Relaxed structures: Im-3m Cr(111) on R-3m YOF(0001)

3 cells of Cr(111) on 4 of YOF(0001), with [11-2] along [1-210]; the film is strained by +4.8% and +4.8% in the plane and −5.2% along its normal. The learned potential PET-MAD placed the film on the substrate, for up to three pairs of terminations. DFT then relaxed up to 6 Å on each side of the interface, with the rest of the substrate held and the rest of the film rigid, and the same atoms of each slab alone.

The interface (Cr42F24O24Y24), relaxed in r2SCAN+rVV10:
114
Lattice="7.5721 0 0 -3.786 6.5576 0 0 0 43.2" pbc="T T F"
F 1.896 1.097 6.543
F 5.682 1.097 6.543
F 0.003 4.375 6.543
F 3.789 4.375 6.543
Y 0 2.186 7.605
Y 3.786 2.186 7.605
Y -1.893 5.464 7.605
Y 1.893 5.464 7.605
O 0.001 0 8.176
O 3.788 0 8.176
O -1.891 3.279 8.176
O 1.895 3.279 8.176
O 0 2.186 9.861
O 3.787 2.186 9.861
O -1.893 5.465 9.861
O 1.894 5.465 9.861
Y -0.001 0.001 10.424
Y 3.785 0.001 10.424
Y -1.894 3.279 10.424
Y 1.892 3.279 10.424
F 1.893 1.093 11.483
F 5.679 1.093 11.483
F 0 4.372 11.483
F 3.786 4.372 11.483
F 0 0 12.84
F 3.786 0 12.84
F -1.893 3.279 12.84
F 1.893 3.279 12.84
Y 1.893 1.093 13.886
Y 5.679 1.093 13.886
Y 0 4.372 13.886
Y 3.786 4.372 13.886
O 0 2.186 14.442
O 3.786 2.186 14.442
O -1.893 5.465 14.442
O 1.893 5.465 14.442
O 1.893 1.093 16.159
O 5.679 1.093 16.159
O 0 4.372 16.159
O 3.786 4.372 16.159
Y 0 2.186 16.714
Y 3.786 2.186 16.714
Y -1.893 5.465 16.714
Y 1.893 5.465 16.714
F 0 0 17.76
F 3.786 0 17.76
F -1.893 3.279 17.76
F 1.893 3.279 17.76
F 0 2.186 19.117
F 3.78 2.176 19.121
F -1.882 5.465 19.12
F 1.887 5.474 19.121
Y 3.786 0 20.181
Y -1.898 3.289 20.161
Y 1.903 3.277 20.162
Y 3.78 6.548 20.162
O 1.883 1.086 20.731
O 5.679 1.104 20.73
O 0.009 4.367 20.73
O 3.786 4.372 20.701
O 3.788 0 22.447
O 1.94 3.284 22.414
O 5.65 3.316 22.415
O 3.765 6.513 22.417
Y 1.881 1.114 22.981
Y 5.704 1.095 22.979
Y -0.013 4.351 22.979
Y 3.785 4.37 23.004
F 0.001 2.188 23.809
F 3.939 2.209 24.119
F 1.834 5.309 24.13
F -1.989 5.585 24.118
Cr 5.026 2.193 26.013
Cr 1.279 4.356 26.013
Cr -2.532 6.522 26.011
Cr 6.312 0.013 26.894
Cr 2.492 2.161 26.899
Cr -1.245 4.336 26.899
Cr -0.005 2.17 27.618
Cr 3.782 4.355 27.642
Cr -0.005 6.541 27.622
Cr 5.041 2.173 28.489
Cr 1.263 4.355 28.488
Cr -2.533 6.537 28.488
Cr 2.513 2.163 29.34
Cr -1.26 4.352 29.34
Cr 2.517 6.549 29.338
Cr -0.005 2.169 30.147
Cr 3.781 4.354 30.159
Cr -0.005 6.54 30.154
Cr 5.041 2.171 31.001
Cr 1.26 4.355 31.001
Cr -2.53 6.537 31.001
Cr 2.519 2.168 31.866
Cr -1.268 4.354 31.866
Cr 2.518 6.54 31.866
Cr -0.006 2.168 32.674
Cr 3.78 4.354 32.674
Cr -0.006 6.54 32.674
Cr 5.042 2.168 33.481
Cr 1.256 4.354 33.481
Cr -2.53 6.54 33.481
Cr 2.519 2.168 34.288
Cr -1.268 4.354 34.288
Cr 2.518 6.54 34.288
Cr -0.006 2.168 35.095
Cr 3.78 4.354 35.095
Cr -0.006 6.54 35.095
Cr 5.042 2.168 35.902
Cr 1.256 4.354 35.902
Cr -2.53 6.54 35.902
Cr 2.519 2.168 36.71
Cr -1.268 4.354 36.71
Cr 2.518 6.54 36.71

The strained slab of Im-3m Cr(111) alone (Cr42), relaxed in r2SCAN+rVV10:
42
Lattice="7.5721 0 0 -3.786 6.5576 0 0 0 24" pbc="T T F"
Cr 5.038 2.155 6.586
Cr 1.252 4.34 6.586
Cr -2.534 6.526 6.586
Cr 2.514 2.154 7.466
Cr -1.272 4.34 7.466
Cr 2.514 6.526 7.466
Cr -0.01 2.154 8.171
Cr 3.776 4.34 8.171
Cr -0.01 6.525 8.171
Cr 5.038 2.153 9.043
Cr 1.251 4.339 9.043
Cr -2.535 6.525 9.043
Cr 2.513 2.153 9.894
Cr -1.273 4.339 9.894
Cr 2.513 6.525 9.894
Cr -0.011 2.153 10.699
Cr 3.775 4.338 10.699
Cr -0.011 6.524 10.699
Cr 5.037 2.153 11.544
Cr 1.251 4.338 11.544
Cr -2.535 6.524 11.544
Cr 2.513 2.152 12.404
Cr -1.273 4.338 12.404
Cr 2.513 6.524 12.404
Cr -0.011 2.152 13.211
Cr 3.775 4.338 13.211
Cr -0.011 6.524 13.211
Cr 5.037 2.152 14.018
Cr 1.251 4.338 14.018
Cr -2.535 6.524 14.018
Cr 2.513 2.152 14.825
Cr -1.273 4.338 14.825
Cr 2.513 6.524 14.825
Cr -0.011 2.152 15.632
Cr 3.775 4.338 15.632
Cr -0.011 6.524 15.632
Cr 5.037 2.152 16.44
Cr 1.251 4.338 16.44
Cr -2.535 6.524 16.44
Cr 2.513 2.152 17.247
Cr -1.273 4.338 17.247
Cr 2.513 6.524 17.247
